Relaxed surfaces of SnB4O7 (P2/c)

Miller indices refer to the conventional cell with roughly a = 15.6 Å, b = 6.5 Å, c = 6.0 Å, beta = 91.7°. A slab's termination, or an adsorbate's site, needn't be the most stable one. Unless it was free, the lattice is the bulk crystal's, which may come from another functional.

A (101) slab (64 B, 112 O and 16 Sn atoms), relaxed in r2SCAN with the first 88 atoms held:
192
Lattice="6.5546 0 0 0 16.947 0 0 0 39.878" pbc="T T F"
O 2.103 12.589 15.123
O 5.104 3.903 15.168
O 2.835 8.2 15.378
B 0.782 12.838 15.439
O 0.414 16.664 15.355
O 0.801 4.419 15.521
B 2.191 4.445 15.492
Sn 4.415 6.768 15.82
Sn 5.421 15.241 15.82
O 0.801 9.116 16.119
B 2.191 9.09 16.148
B 0.782 0.698 16.202
O 2.835 5.336 16.263
O 0.414 13.818 16.285
O 2.103 0.946 16.517
O 5.104 9.632 16.472
B 6.434 9.888 16.742
O 6.351 1.505 16.769
O 2.806 10.071 16.913
B 4.117 10.396 17.061
B 2.438 2.002 17.325
O 3.748 2.328 17.473
B 0.12 2.51 17.644
O 0.204 10.893 17.617
O 1.45 2.766 17.914
O 4.452 11.452 17.869
O 3.72 7.062 18.124
O 6.14 15.527 18.101
B 4.364 3.308 18.238
B 5.773 11.701 18.185
O 5.754 3.282 18.267
Sn 2.14 5.63 18.566
Sn 1.134 14.104 18.566
B 4.364 7.953 18.894
O 5.754 7.979 18.865
B 5.773 16.507 18.948
O 3.72 4.198 19.008
O 6.14 12.681 19.031
O 1.45 8.495 19.218
O 4.452 16.756 19.263
O 0.204 0.367 19.515
B 0.12 8.751 19.488
O 3.748 8.933 19.659
B 2.438 9.258 19.807
B 4.117 0.865 20.071
O 2.806 1.19 20.219
B 6.434 1.372 20.39
O 6.351 9.756 20.363
O 2.103 10.315 20.615
O 5.104 1.629 20.66
O 0.414 14.39 20.847
O 2.835 5.925 20.869
B 0.782 10.563 20.93
O 0.801 2.145 21.013
B 2.191 2.17 20.984
Sn 4.415 4.493 21.312
Sn 5.421 12.967 21.312
O 0.801 6.841 21.611
B 2.191 6.816 21.64
B 0.782 15.37 21.693
O 2.835 3.061 21.754
O 0.414 11.544 21.777
O 5.104 7.358 21.964
O 2.103 15.619 22.009
B 6.434 7.614 22.234
O 6.351 16.177 22.261
O 2.806 7.796 22.405
B 4.117 8.121 22.553
B 2.438 16.675 22.817
O 3.748 0.053 22.965
B 0.12 0.235 23.136
O 0.204 8.619 23.109
O 1.45 0.491 23.406
O 4.452 9.178 23.361
O 3.72 4.788 23.615
O 6.14 13.253 23.593
B 4.364 1.033 23.73
B 5.773 9.426 23.676
O 5.754 1.008 23.759
Sn 2.14 3.356 24.058
Sn 1.134 11.829 24.058
B 4.364 5.679 24.386
O 5.754 5.704 24.357
B 5.773 14.233 24.439
O 3.72 1.924 24.5
O 6.14 10.406 24.523
O 1.45 6.22 24.71
O 4.452 14.481 24.755
O 3.833 12.408 6.563
Sn 2.131 11.474 7.145
O 5.855 13.413 7.194
B 4.465 13.33 7.279
O 1.546 13.787 7.689
B 0.195 14.049 7.965
O 3.853 14.266 8.114
B 2.561 14.389 8.46
O 6.453 14.888 8.995
O 2.847 11.605 9.055
O 2.2 15.111 9.565
B 0.874 15.363 9.87
O 0.42 1.795 10.097
O 0.809 11.815 10.2
B 2.198 11.921 10.176
Sn 5.438 0.566 10.666
B 0.705 2.95 10.683
O 2.003 3.452 10.738
O 5.112 12.131 10.742
O 0.468 16.056 10.942
B 6.432 12.385 11
O 6.246 3.698 11.314
O 2.82 12.459 11.29
B 2.302 4.545 11.498
B 4.131 12.767 11.461
O 3.601 4.915 11.66
B 6.536 4.847 11.996
O 0.219 13.258 12.009
O 1.29 5.274 12.09
O 4.468 13.723 12.401
B 4.233 5.646 12.648
O 6.13 0.771 12.732
O 5.616 5.584 12.672
B 5.793 13.975 12.683
O 3.785 9.166 12.839
Sn 1.208 16.292 13.159
Sn 2.163 7.982 13.251
O 5.762 10.342 13.267
B 4.376 10.209 13.392
B 5.776 1.815 13.515
O 3.599 6.371 13.593
O 6.181 14.907 13.585
O 4.45 2.113 13.744
O 1.455 10.805 13.678
B 0.12 11.08 13.922
O 0.212 2.599 14.081
O 3.751 11.24 14.108
B 2.448 11.556 14.278
B 4.112 3.163 14.561
O 2.804 3.482 14.707
O 6.354 12.054 14.84
B 6.435 3.638 14.911
B 0.12 6.486 24.967
O 0.201 15.017 25.038
O 3.751 6.641 25.171
B 2.442 6.961 25.317
B 4.107 15.515 25.6
O 6.343 7.525 25.797
O 2.803 15.83 25.77
B 6.434 15.991 25.956
O 2.104 8.011 26.134
O 5.099 16.266 26.2
O 2.956 3.753 26.285
O 0.374 12.164 26.293
B 0.778 8.309 26.363
B 2.178 16.861 26.486
Sn 4.391 2.141 26.627
O 0.792 16.729 26.611
Sn 5.347 10.779 26.719
O 2.77 0.958 27.039
O 0.424 9.353 27.146
O 0.939 4.54 27.206
B 2.322 4.478 27.23
B 0.761 13.095 27.195
O 2.086 13.348 27.477
O 5.265 4.849 27.788
B 0.019 5.277 27.882
O 6.336 13.813 27.869
O 2.954 5.208 28.217
B 4.253 5.578 28.38
B 2.423 14.303 28.417
O 0.308 6.426 28.564
O 3.735 14.611 28.588
O 6.087 11.015 28.936
B 0.123 14.685 28.878
O 4.552 6.672 29.14
O 1.443 14.94 29.136
B 5.85 7.173 29.195
Sn 1.116 9.558 29.212
B 4.357 15.149 29.702
O 5.746 15.256 29.678
O 6.134 8.328 29.781
B 5.681 11.708 30.008
O 4.354 11.959 30.313
O 3.708 15.465 30.823
O 0.101 12.182 30.883
B 3.994 12.681 31.418
O 2.702 12.804 31.764
B 6.36 13.021 31.913
O 5.009 13.283 32.189
B 2.089 13.741 32.599
O 0.699 13.657 32.684
Sn 4.424 15.597 32.733
O 2.722 14.663 33.315

A (10-1) slab (32 B, 56 O and 8 Sn atoms), relaxed in r2SCAN:
96
Lattice="6.5546 0 0 0 16.5636 0 0 0 25.7657" pbc="T T F"
O 1.273 6.281 6.541
O 3.595 5.745 6.573
B 2.294 5.371 6.696
B 6.547 5.93 6.887
O 5.613 6.916 6.885
O 2.011 4.062 6.985
B 4.223 6.9 6.985
B 0.729 3.671 7.345
O 6.275 4.653 7.325
O 3.593 7.944 7.537
O 0.469 2.427 7.739
Sn 5.435 1.762 8.825
Sn 4.522 9.33 8.762
O 1.323 13.357 9.638
O 5.621 12.74 9.704
B 6.544 13.724 9.702
O 6.234 15.063 9.811
O 0.772 7.817 9.912
B 2.165 7.805 9.917
B 2.312 14.292 9.867
O 2.764 6.561 9.982
B 6.424 6.819 10.027
O 5.081 7.197 9.954
O 2.831 8.969 9.986
B 4.26 12.707 10
O 3.609 13.937 9.994
O 1.987 15.622 10.007
B 0.67 16.026 9.968
O 0.319 0.762 10.083
B 4.068 6.232 10.063
O 4.42 4.924 10.201
O 0.18 5.508 10.222
O 3.69 11.528 10.245
O 6.071 3.237 10.339
B 5.742 4.539 10.258
Sn 1.168 2.421 11.517
Sn 2.142 10.801 11.474
B 5.818 0.366 12.771
O 6.185 1.661 12.797
O 3.691 7.512 12.776
B 4.31 8.749 12.815
O 3.686 9.933 12.767
O 0.861 13.633 12.792
O 5.155 14.245 12.777
B 6.483 14.615 12.766
B 4.166 15.208 12.82
O 0.254 15.947 12.762
O 4.496 16.539 12.779
B 2.388 7.173 12.946
O 0.369 4.157 12.969
B 0.737 5.452 12.994
O 2.058 5.842 12.987
O 6.301 6.434 13.004
B 0.071 7.766 13
O 1.399 8.136 12.989
O 5.694 8.749 12.974
O 2.869 12.449 12.998
B 2.245 13.632 12.951
O 2.864 14.87 12.99
Sn 5.387 3.397 14.249
Sn 4.412 11.581 14.292
O 0.484 2.581 15.427
O 6.375 0.309 15.543
B 0.813 1.278 15.508
O 2.865 10.854 15.521
O 2.135 0.894 15.565
O 6.235 5.056 15.682
B 0.131 15.562 15.738
B 2.487 16.149 15.703
B 5.885 6.356 15.798
O 4.568 6.759 15.759
O 2.945 8.444 15.771
B 2.294 9.674 15.766
O 3.723 13.413 15.78
B 4.39 14.577 15.849
O 1.473 15.184 15.812
O 3.79 15.82 15.784
B 4.243 8.09 15.898
O 5.782 14.564 15.853
O 0.321 7.318 15.955
B 0.01 8.658 16.064
O 5.231 9.025 16.127
O 0.933 9.642 16.062
Sn 1.12 4.056 16.94
Sn 2.033 13.051 17.004
O 6.086 3.391 18.027
O 2.962 14.437 18.229
O 0.279 1.165 18.441
B 5.825 2.147 18.421
O 4.543 1.756 18.781
B 2.331 15.482 18.781
O 0.941 15.465 18.881
B 0.008 16.452 18.879
B 4.261 0.446 19.07
O 2.959 0.072 19.192
O 5.281 16.1 19.225

A (10-1) slab (32 B, 56 O and 8 Sn atoms), relaxed in r2SCAN:
96
Lattice="6.5546 0 0 0 16.5636 0 0 0 25.8535" pbc="T T F"
O 0.469 10.163 7.239
O 4.783 10.771 7.197
B 6.116 11.156 7.298
O 2.486 11.355 7.276
B 3.784 11.725 7.264
B 1.845 10.13 7.446
O 4.104 13.053 7.376
O 6.408 12.476 7.534
B 5.411 13.456 7.64
O 2.409 8.977 7.792
O 5.721 14.696 8.031
Sn 4.126 8.18 8.55
O 2.964 4.602 9.517
O 5.275 5.126 9.54
B 4.258 4.206 9.593
Sn 4.98 15.739 9.635
O 4.554 2.864 9.709
B 0.025 4.736 9.733
B 2.32 5.806 9.748
O 0.937 5.737 9.778
B 5.857 2.45 9.929
O 0.317 3.404 9.927
O 2.914 6.997 9.974
O 1.476 11.338 10.15
O 6.166 1.152 10.154
O 5.777 10.711 10.218
B 2.455 12.307 10.18
O 2.115 13.636 10.218
O 3.765 9.54 10.26
B 4.398 10.732 10.278
B 0.149 11.695 10.261
O 3.771 11.966 10.258
B 0.793 14.001 10.36
O 6.379 13.008 10.463
O 0.371 15.273 10.468
Sn 2.115 8.712 11.49
Sn 1.181 0.536 11.566
O 6.255 4.489 12.628
O 3.661 5.555 12.678
B 0.033 5.817 12.662
O 1.365 6.187 12.704
B 4.279 6.798 12.677
O 5.668 6.809 12.665
B 0.667 3.509 12.797
B 2.35 5.223 12.771
O 3.641 7.972 12.794
O 0.304 2.214 12.891
O 1.997 3.897 12.875
O 4.558 14.606 12.979
O 6.25 16.289 12.962
O 2.914 10.531 13.06
O 5.19 12.316 13.149
B 4.205 13.28 13.082
B 5.887 14.994 13.056
O 0.887 11.694 13.189
B 2.275 11.704 13.176
B 6.522 12.686 13.192
O 2.894 12.948 13.175
O 0.3 14.014 13.226
Sn 5.374 1.403 14.288
Sn 4.439 9.791 14.364
O 6.184 3.23 15.386
O 0.175 5.495 15.391
B 5.762 4.502 15.493
O 4.44 4.867 15.636
O 2.784 6.537 15.596
B 6.405 6.808 15.592
O 0.777 7.792 15.635
B 2.157 7.771 15.576
O 2.79 8.963 15.594
O 0.389 0.788 15.699
B 4.099 6.196 15.674
O 5.079 7.165 15.704
O 3.64 11.506 15.879
O 6.238 15.098 15.926
B 0.697 16.053 15.924
B 4.235 12.697 16.106
O 5.618 12.766 16.075
B 6.529 13.767 16.12
O 2.001 15.639 16.145
Sn 1.574 2.764 16.218
O 1.28 13.377 16.314
O 3.591 13.901 16.337
B 2.297 14.296 16.261
Sn 2.429 10.323 17.304
O 0.833 3.807 17.823
O 4.146 9.526 18.061
B 1.144 5.047 18.214
O 0.147 6.027 18.319
B 4.71 8.373 18.408
O 2.451 5.45 18.477
B 2.771 6.778 18.589
O 4.068 7.148 18.578
B 0.439 7.347 18.556
O 6.086 8.34 18.615
O 1.772 7.732 18.656

A (100) slab (16 B, 28 O and 4 Sn atoms), relaxed in r2SCAN with the first 14 atoms held:
48
Lattice="5.9442 0 0 0 6.5546 0 0 0 29.9373" pbc="T T F"
O 4.829 2.103 12.252
O 1.857 4.452 12.252
B 5.025 0.782 12.602
B 2.053 5.773 12.602
O 5.432 0.414 13.832
O 2.46 6.14 13.832
Sn 1.486 1.134 14.969
Sn 4.458 5.421 14.969
O 3.484 0.414 16.105
O 0.512 6.14 16.105
B 3.891 0.782 17.335
B 0.919 5.773 17.335
O 4.087 2.103 17.685
O 1.115 4.452 17.685
Sn 1.762 4.511 7.628
O 0.875 2.81 8.276
O 3.478 3.765 8.452
O 1.214 0.773 9.396
B 1.201 2.17 9.389
O 4.188 5.78 9.409
B 4.092 4.387 9.452
O 4.306 1.472 10.019
O 1.362 5.087 10.006
B 4.449 0.153 10.358
B 1.47 6.437 10.366
O 1.466 2.78 10.625
O 4.538 3.767 10.611
B 4.533 2.45 10.954
B 1.535 4.081 10.974
O 1.837 0.198 11.639
O 4.83 6.358 11.633
O 1.114 0.197 18.304
O 4.108 6.356 18.298
B 4.409 2.474 18.963
B 1.411 4.105 18.983
O 1.406 2.787 19.326
O 4.478 3.775 19.313
B 4.474 0.118 19.571
B 1.495 6.402 19.58
O 4.582 1.468 19.931
O 1.638 5.082 19.919
O 1.756 0.775 20.528
B 1.852 2.167 20.486
B 4.743 4.384 20.548
O 4.73 5.782 20.541
O 2.466 2.79 21.485
O 5.069 3.745 21.662
Sn 4.182 2.044 22.31
